Relaxed surfaces of WLi2O4 (R-3)

Miller indices refer to the conventional cell with roughly a = 14.3 Å, c = 9.6 Å. A slab's termination, or an adsorbate's site, needn't be the most stable one. Unless it was free, the lattice is the bulk crystal's, which may come from another functional.

A (21-31) slab (36 Li, 72 O and 18 W atoms), relaxed in r2SCAN:
126
Lattice="8.8688 0 0 0.7116 15.1749 0 0 0 27.0768" pbc="T T F"
O 2.053 2.168 7.565
O 5.517 8.419 7.833
O 8.604 13.023 7.813
Li 1.141 14.241 7.801
O 2.69 7.791 7.938
Li 3.74 1.523 7.986
Li 2.106 6.056 8.004
Li 6.998 9.503 8.044
O 8.335 3.209 8.127
O 5.029 2.842 8.168
O 8.668 8.737 8.363
O 2.782 13.322 8.386
Li 2.403 11.405 8.621
Li 7.87 4.889 8.734
W 0.758 2.196 8.76
W 4.055 8.517 8.806
O 0.211 0.494 9.023
O 3.244 4.956 8.97
O 3.767 10.264 9.137
O 6.88 11.086 9.127
O 0.525 6.045 9.235
W 8.264 12.203 9.331
W 4.765 4.101 9.354
O 6.157 5.231 9.419
O 3.367 0.509 9.599
O 0.885 11.311 9.726
W 9.047 7.757 9.76
W 3.459 14.032 9.883
Li 5.212 11.158 10.127
O 1.294 2.957 10.296
Li 1.807 4.823 10.292
O 4.363 7.641 10.332
O 4.807 13.035 10.463
O 7.956 13.434 10.593
Li 5.977 6.687 10.745
O 1.512 8.467 10.71
O 7.6 7.781 10.795
Li 9.324 14.861 10.768
O 4.567 3.324 10.947
O 2.196 14.013 11.125
Li 3.943 1.528 11.214
Li 1.293 10.327 11.316
Li 2.974 7.457 11.643
Li 6.272 13.753 11.57
O 5.433 10.182 11.817
O 2.272 5.682 11.949
O 8.258 1.076 12.046
O 5.413 0.498 12.072
Li 0.947 2.26 12.08
Li 7.121 9.22 12.071
O 8.482 10.643 12.31
O 2.749 11.064 12.352
O 5.68 5.94 12.541
O 2.577 1.336 12.571
Li 5.104 4.054 12.637
Li 2.361 12.939 12.736
W 6.764 1.205 13.002
W 4.109 10.117 13.002
O 6.661 12.755 13.188
O 3.566 8.435 13.258
O 6.491 2.926 13.369
O 0.772 3.733 13.435
W 2.112 4.9 13.542
W 8.18 11.905 13.535
O 0.651 13.072 13.641
O 3.801 13.879 13.707
O 6.726 8.37 13.818
O 3.631 4.05 13.889
W 2.817 0.425 14.074
W 6.183 6.688 14.075
Li 7.931 3.866 14.341
Li 5.188 12.751 14.44
O 7.003 0.294 14.506
O 4.612 10.865 14.536
O 7.543 5.741 14.725
O 1.81 6.162 14.767
O 1.323 0.554 15.031
O 4.168 1.132 15.005
Li 3.171 7.585 15.006
Li 9.345 14.545 14.996
O 8.02 11.123 15.128
O 4.859 6.623 15.26
Li 7.318 9.348 15.434
Li 4.019 3.052 15.507
Li 8.999 6.478 15.761
Li 5.637 0.103 15.863
O 8.095 2.792 15.952
O 5.725 13.481 16.13
Li 0.968 1.944 16.308
O 2.692 9.024 16.282
Li 4.315 10.118 16.332
O 8.78 8.338 16.367
O 2.336 3.371 16.484
O 5.485 3.77 16.613
O 5.929 9.164 16.745
Li 8.485 11.982 16.785
O 8.998 13.848 16.78
Li 5.079 5.647 16.95
W 6.833 2.773 17.194
W 1.245 9.048 17.316
O 0.538 5.494 17.351
O 6.213 1.121 17.478
W 2.028 4.602 17.745
O 4.135 11.574 17.658
W 5.527 12.704 17.722
O 0.899 10.76 17.842
O 3.412 5.719 17.95
O 6.525 6.541 17.94
O 0.501 1.136 18.054
O 7.048 11.849 18.106
W 6.237 8.288 18.271
Li 2.421 11.916 18.342
W 9.534 14.61 18.317
Li 7.889 5.4 18.456
O 7.51 3.483 18.691
O 1.624 8.068 18.714
O 1.957 13.596 18.949
O 5.263 13.963 18.909
Li 3.294 7.302 19.033
Li 5.84 0.107 19.09
O 7.602 9.014 19.139
Li 8.186 10.749 19.073
O 4.775 8.386 19.243
Li 0.282 2.564 19.276
O 1.688 3.782 19.264
O 8.239 14.637 19.511

A (11-20) slab (24 Li, 48 O and 12 W atoms), relaxed in r2SCAN:
84
Lattice="8.8688 0 0 3.4306 8.9167 0 0 0 29.2383" pbc="T T F"
O 7.558 1.631 7.615
O 2.284 1.801 7.774
O 3.284 4.557 7.759
W 2.77 3.185 8.74
Li 3.866 5.988 8.723
Li 1.664 0.41 8.798
W 7.467 1.428 9.313
Li 9.687 7.338 9.374
O 6.128 0.269 9.666
O 9.019 0.686 9.833
O 4.115 2.684 9.818
O 1.422 3.678 9.817
O 8.192 6.22 9.766
O 5.334 5.76 9.941
O 11.408 6.671 9.899
O 6.415 8.485 9.914
O 7.211 3.058 10.091
Li 8.602 4.356 10.086
Li 4.451 0.888 10.346
Li 5.46 3.821 10.459
W 6.672 6.818 10.472
Li 0.507 0.637 11.714
Li 1.665 3.572 11.723
W 2.751 6.597 11.67
O 8.716 4.225 12.216
O 3.004 4.923 12.211
O 6.878 6.742 12.232
O 4.086 7.648 12.211
O 4.576 0.774 12.3
O 7.659 1.389 12.359
O 1.895 1.783 12.409
O 5.808 3.731 12.371
O 10.097 7.183 12.371
W 7.416 3.11 12.783
Li 6.292 0.101 12.855
Li 8.586 6.095 12.938
W 3.28 1.271 13.402
Li 4.363 4.306 13.481
Li 5.507 7.197 13.533
O 3.803 2.659 14.389
O 6.217 8.81 14.421
O 7.467 3.154 14.558
O 4.833 5.762 14.68
O 6.082 0.107 14.817
O 8.497 6.258 14.849
Li 6.793 1.72 15.705
Li 7.936 4.611 15.758
W 9.019 7.646 15.836
Li 3.713 2.822 16.3
Li 6.008 8.815 16.383
W 4.883 5.807 16.455
O 10.405 7.134 16.829
O 2.202 1.734 16.867
O 6.491 5.186 16.867
O 4.64 7.528 16.879
O 7.723 8.143 16.939
O 8.213 1.268 17.028
O 5.421 2.175 17.006
O 9.296 3.993 17.027
O 3.583 4.691 17.022
Li 10.635 5.345 17.515
Li 11.792 8.279 17.524
W 9.548 2.319 17.568
W 5.627 2.098 18.766
Li 6.839 5.096 18.779
Li 7.849 8.029 18.892
O 5.088 5.858 19.147
Li 3.697 4.561 19.152
O 5.885 0.431 19.324
O 0.891 2.245 19.339
O 6.966 3.156 19.298
O 10.878 5.239 19.421
O 8.184 6.233 19.42
O 3.281 8.231 19.406
O 4.107 2.696 19.472
O 6.171 8.648 19.572
Li 2.613 1.579 19.864
W 4.833 7.489 19.925
Li 10.635 8.507 20.44
Li 8.434 2.929 20.515
W 9.529 5.732 20.498
O 9.015 4.359 21.479
O 10.016 7.116 21.464
O 4.741 7.286 21.623

A (01-12) slab (36 Li, 72 O and 18 W atoms), relaxed in r2SCAN:
126
Lattice="8.8688 0 0 0 14.3366 0 0 0 28.4551" pbc="T T F"
O 6.264 0.361 7.435
Li 0.943 2.864 7.761
O 0.842 4.799 7.918
O 8.06 2.483 8.141
Li 2.426 8.961 8.068
O 0.632 9.583 8.101
O 3.668 4.737 8.265
Li 3.978 2.924 8.44
Li 7.967 4.353 8.495
W 6.803 1.332 8.748
O 2.308 7.239 8.815
O 2.736 12.202 8.8
O 2.282 2.189 8.93
W 2.194 5.46 8.89
O 5.566 11.989 9.333
O 5.421 2.301 9.37
Li 5.697 8.812 9.377
O 3.918 9.611 9.366
Li 1.195 13.064 9.387
O 5.611 6.976 9.507
W 0.063 10.07 9.689
O 8.708 11.837 9.723
W 3.975 11.4 9.757
O 7.449 0.296 10.069
O 7.382 9.293 10.146
O 7.591 4.977 10.203
Li 7.066 12.718 10.249
Li 2.788 8.3 10.413
W 1.983 1.702 10.637
O 1.93 4.983 10.593
O 1.789 14.278 10.723
W 6.196 5.936 10.793
O 1.333 9.572 10.849
O 0.476 2.435 11.209
Li 5.077 2.888 11.168
Li 0.167 4.354 11.342
O 4.909 4.81 11.285
O 3.718 11.756 11.493
O 3.331 2.157 11.699
Li 7.88 1.245 11.752
Li 3.239 5.463 11.948
O 3.516 7.429 11.962
Li 7.117 8.857 12.082
Li 2.397 13.043 12.135
O 6.73 6.921 12.189
O 6.912 12.201 12.24
O 6.503 2.437 12.441
O 5.392 9.508 12.724
Li 1.279 10.093 12.717
O 0.904 11.982 12.734
Li 5.201 11.446 12.755
O 8.403 0.115 13.249
O 0.01 4.759 13.26
W 4.086 8.453 13.31
W 8.246 12.681 13.313
O 8.48 9.329 13.453
Li 3.187 1.629 13.612
O 2.857 4.995 13.772
Li 7.39 5.966 13.762
O 2.744 9.484 13.847
O 2.956 14.032 13.757
W 6.227 2.928 14.129
O 1.555 2.48 14.219
O 6.018 4.688 14.236
W 1.346 4.24 14.326
O 4.829 12.021 14.608
Li 0.183 1.202 14.693
O 4.716 2.173 14.683
O 4.617 7.473 14.698
Li 4.386 5.539 14.843
O 7.961 12.176 15.003
W 8.195 8.824 15.142
W 3.487 13.052 15.145
O 7.562 2.41 15.195
O 8.039 7.053 15.206
O 6.669 9.523 15.722
Li 2.372 10.059 15.7
Li 6.294 11.412 15.738
O 2.181 11.997 15.731
O 1.07 4.731 16.014
O 0.661 9.303 16.216
O 0.843 0.248 16.267
Li 5.176 8.462 16.32
Li 0.456 12.648 16.373
Li 4.334 1.705 16.507
O 4.057 14.076 16.493
Li 8.562 5.924 16.703
O 4.242 5.011 16.756
O 3.854 9.749 16.962
Li 7.405 2.815 17.113
O 2.664 2.359 17.17
O 7.096 4.733 17.247
Li 2.495 4.28 17.287
O 6.24 11.933 17.606
W 1.377 1.233 17.662
O 5.784 7.227 17.732
W 5.59 5.466 17.818
O 5.643 2.186 17.862
Li 4.785 13.205 18.042
Li 0.507 8.787 18.206
O 8.851 2.191 18.252
O 0.191 12.212 18.309
O 0.124 6.872 18.386
O 7.733 9.668 18.732
W 3.598 10.105 18.698
W 7.51 11.435 18.766
O 1.961 0.192 18.948
O 2.152 4.868 19.085
Li 6.378 8.441 19.068
O 2.007 9.516 19.122
O 3.655 11.894 19.089
Li 1.875 12.693 19.078
O 5.291 4.979 19.525
W 5.378 1.708 19.565
O 5.265 14.266 19.64
W 0.77 5.836 19.707
O 4.837 9.303 19.655
Li 8.475 2.815 19.96
Li 3.595 4.245 20.015
O 3.905 2.431 20.191
O 8.382 4.686 20.314
O 6.941 11.922 20.354
Li 5.147 12.544 20.387
O 6.731 2.369 20.537
Li 6.63 4.305 20.694
O 1.309 6.807 21.02

A (3-1-21) slab (36 Li, 72 O and 18 W atoms), relaxed in r2SCAN:
126
Lattice="8.8688 0 0 -0.7116 15.1749 0 0 0 27.451" pbc="T T F"
Li 1.847 0.702 7.46
O 3.471 1.406 7.592
O 2.918 7.07 7.636
O -0.225 11.259 7.598
O 6.343 1.076 7.743
Li 2.104 8.771 7.775
Li 5.006 8.767 8.193
O 3.517 9.891 8.473
W 4.818 0.835 8.586
O 6.759 9.242 8.592
O 0.663 14.582 8.663
Li 7.43 2.188 8.78
O 4.012 4.679 8.938
W 8.269 10.18 8.894
O 7.515 4.029 8.951
Li 2.14 13.447 8.994
O 3.831 14.276 8.981
W 3.447 6.319 9.15
O 0.765 9.009 9.055
O 6.853 13.716 9.259
O 4.784 7.401 9.731
W -0.673 14.635 9.874
Li 6.564 7.901 9.955
Li 5.184 13.369 10.029
O 8.421 1.17 10.089
O 4.954 1.756 10.12
W 3.344 10.661 10.078
O 2.039 11.874 10.06
O 7.885 6.63 10.241
O 2.127 6.33 10.355
Li 0.706 7.599 10.378
O 8.064 11.049 10.449
O 4.866 11.489 10.435
Li 4.501 3.609 10.482
W 7.558 4.877 10.484
O 5.979 4.639 11.272
O 3.111 9.434 11.347
Li 6.428 10.832 11.415
Li 0.531 12.043 11.365
O -0.093 13.92 11.408
O -0.015 4.129 11.458
Li 4.492 8.069 11.593
Li 8.669 2.2 11.749
Li 1.71 4.992 11.699
Li 5.591 1.018 11.808
O 6.336 8.788 11.778
O 5.439 14.276 11.786
O 3.108 3.623 11.888
O 0.326 8.382 12.131
O 1.323 1.506 12.717
O 6.997 2.003 12.736
Li 1.783 9.452 12.768
W 7.61 8.126 12.871
Li 5.602 5.407 12.986
O 4.231 6.774 12.98
O 1.266 11.296 13.048
W 2.819 2.378 13.125
O 6.498 11.836 13.067
Li 0.154 14.862 13.147
O 4.162 1.2 13.177
O 7.339 6.408 13.246
W 5.987 13.529 13.305
O 1.552 5.843 13.454
O 7.317 14.474 13.997
W 2.881 6.788 14.146
O 1.529 13.909 14.205
W 6.762 2.764 14.326
O 5.419 3.942 14.274
Li -0.154 5.455 14.304
O 2.371 8.481 14.384
O 7.603 9.021 14.403
O 4.638 13.543 14.471
Li 3.267 14.91 14.465
W 1.259 12.191 14.58
O 2.584 3.139 14.715
O 8.257 3.636 14.734
Li 7.086 10.865 14.683
O -0.326 11.935 15.32
O 6.473 1.519 15.563
Li 3.99 4.125 15.643
Li 0.911 2.942 15.702
O 3.43 6.041 15.665
O 2.533 11.529 15.673
Li 7.87 0.15 15.752
Li 4.377 12.248 15.858
O 0.727 1.013 15.993
O 0.093 6.397 16.043
Li 2.441 9.485 16.036
Li 8.338 8.274 16.086
O 5.758 10.883 16.104
O 3.601 0.503 16.179
W 2.022 0.265 16.967
Li 5.08 1.533 16.969
O 4.002 8.828 17.016
O 0.805 9.269 17.002
Li 8.163 12.718 17.073
O 6.742 13.987 17.096
O 0.984 13.687 17.21
O 4.627 3.387 17.331
O 1.16 3.973 17.362
Li 3.685 6.949 17.422
O 6.83 8.443 17.391
W 5.525 9.656 17.373
Li 2.305 12.416 17.496
W 0.673 5.682 17.577
O 4.085 12.916 17.72
O 2.015 6.601 18.192
W 5.422 13.998 18.301
O 8.104 11.309 18.396
O 5.568 0.463 18.513
O 2.066 1.114 18.501
O 5.038 6.042 18.47
Li 6.729 6.87 18.457
W 0.6 10.137 18.557
Li 2.15 2.954 18.671
O 8.205 5.735 18.788
W 4.762 4.307 18.865
O 2.11 11.075 18.859
O 5.352 10.426 18.978
Li 3.863 11.551 19.258
O 3.238 4.066 19.708
Li 6.765 11.546 19.676
O 5.951 13.247 19.815
O 6.109 3.736 19.859
O 0.225 9.058 19.853
Li 7.734 4.44 19.991
